Relaxed point defects in Sr2GeO4 (Pna21)

Each is one defect in a periodic cell, named by the atoms that it adds and removes. Nearby atoms may have rearranged, and its site needn't be the most stable one. Unless it was free, the lattice is the bulk crystal's, which may come from another functional.

One interstitial Si atom (Ge16O64SiSr32, net moment 2 μB), relaxed in r2SCAN with the lattice free:
113
Lattice="-0.0018 -5.8516 -9.8884 -0.0491 -0.072 19.8198 -14.5793 11.6751 9.9041" pbc="T T T"
Sr -1.923 -4.272 -7.145
O -2.861 -2.708 -5.561
O -0.649 -4.723 -4.883
O -0.504 -2.868 -2.783
Sr -5.38 -1.181 -2.358
Sr -1.743 -1.304 -1.353
O -4.62 0.368 -0.675
Sr -6.71 1.704 0.131
O -9.155 1.817 0.107
O -2.115 0.812 0.267
O -1.993 -2.136 1.119
Sr -4.189 -1.185 1.342
O -4.376 2.196 1.373
Sr -11.592 4.003 1.377
Ge -0.345 -1.7 1.514
O -6.963 0.014 2.35
O -7.358 3.034 2.454
O -0.26 -0.344 2.613
Sr -1.85 -4.322 2.759
O -3.713 -0.066 3.562
Sr -5.552 1.707 3.606
O -10.966 2.91 3.627
Sr -12.919 6.968 3.62
O -2.984 -2.761 4.272
O -10.203 5.612 4.34
Ge -3.86 -1.312 4.799
Ge -11.116 4.172 4.849
Sr -7.84 4.256 4.81
O -0.664 -4.624 5.031
Sr -0.626 -1.396 4.952
O -7.905 1.703 4.965
O -5.419 3.976 5.035
O -12.753 4.732 5.128
O -5.303 0.962 6.039
O -12.665 7.766 6.073
O -2.966 -0.877 6.276
O -10.285 3.676 6.343
Sr -10.333 7.148 6.338
Ge -6.968 1.336 6.417
Sr -2.998 1.65 6.365
Ge -14.308 7.347 6.478
O -7.693 5.79 6.961
O -0.48 -2.874 7.214
O -7.02 2.715 7.496
O -0.067 -5.702 7.569
O -14.47 6.018 7.6
Sr -5.416 -1.358 7.656
Sr -8.881 4.346 8.411
O -10.927 5.768 8.528
O -3.592 -2.991 8.572
Sr -1.755 -1.215 8.593
O -3.654 2.886 8.635
O -4.124 0.187 9.167
O -11.702 8.432 9.184
Ge -8.885 1.418 9.306
Sr -6.116 1.845 9.731
Ge -10.76 7.038 9.736
Ge -3.252 1.619 9.807
O -6.553 4.277 9.911
Sr -13.885 7.078 9.919
O -14.107 10.28 9.886
O -1.672 0.991 10.088
O -9.213 4.732 10.922
O -1.952 -2.037 10.988
Sr -11.527 3.975 11.243
Sr -4.269 -1.237 11.302
O -4.197 1.961 11.288
O -11.577 6.591 11.255
Ge -7.551 4.44 11.364
Ge -0.309 -1.651 11.47
O -14.123 8.567 12.139
O -7.293 3.032 12.369
O -6.953 -0.103 12.516
O -0.14 -0.337 12.608
Sr -9.207 7.137 12.577
O -3.648 -0.101 13.511
Sr -5.505 1.692 13.544
Sr -12.836 6.957 13.562
O -10.269 5.563 14.16
Ge -3.845 -1.353 14.722
Ge -11.176 4.144 14.736
Sr -7.874 4.352 14.702
Sr -0.643 -1.364 14.886
O -7.972 1.867 14.966
O -5.476 3.956 15.005
O -12.791 4.745 15.044
O -5.367 1.022 15.966
O -12.671 7.675 16.029
O -3.06 -0.873 16.252
Sr -3.002 1.677 16.259
O -10.354 3.762 16.272
Sr -10.348 7.013 16.282
Ge -7.022 1.405 16.38
Ge -14.334 7.34 16.426
O -7.682 5.675 16.905
O -7.179 2.62 17.623
Sr -12.745 9.955 17.578
Sr -9.05 4.137 18.494
O -11.177 5.706 18.742
O -12.302 8.124 19.191
Ge -3.628 1.608 19.684
Si -11.496 6.873 19.83
O -6.616 4.295 19.914
Sr -14.399 7.005 19.892
O -13.926 10.421 19.947
O -10.176 7.624 20.494
O -9.284 4.763 21.022
O -12.278 6.283 21.122
Ge -7.599 4.467 21.377
O -14.282 8.526 22.098
Sr -9.107 7.104 22.642
O -11.027 8.703 23.434
Sr -12.797 9.979 27.472
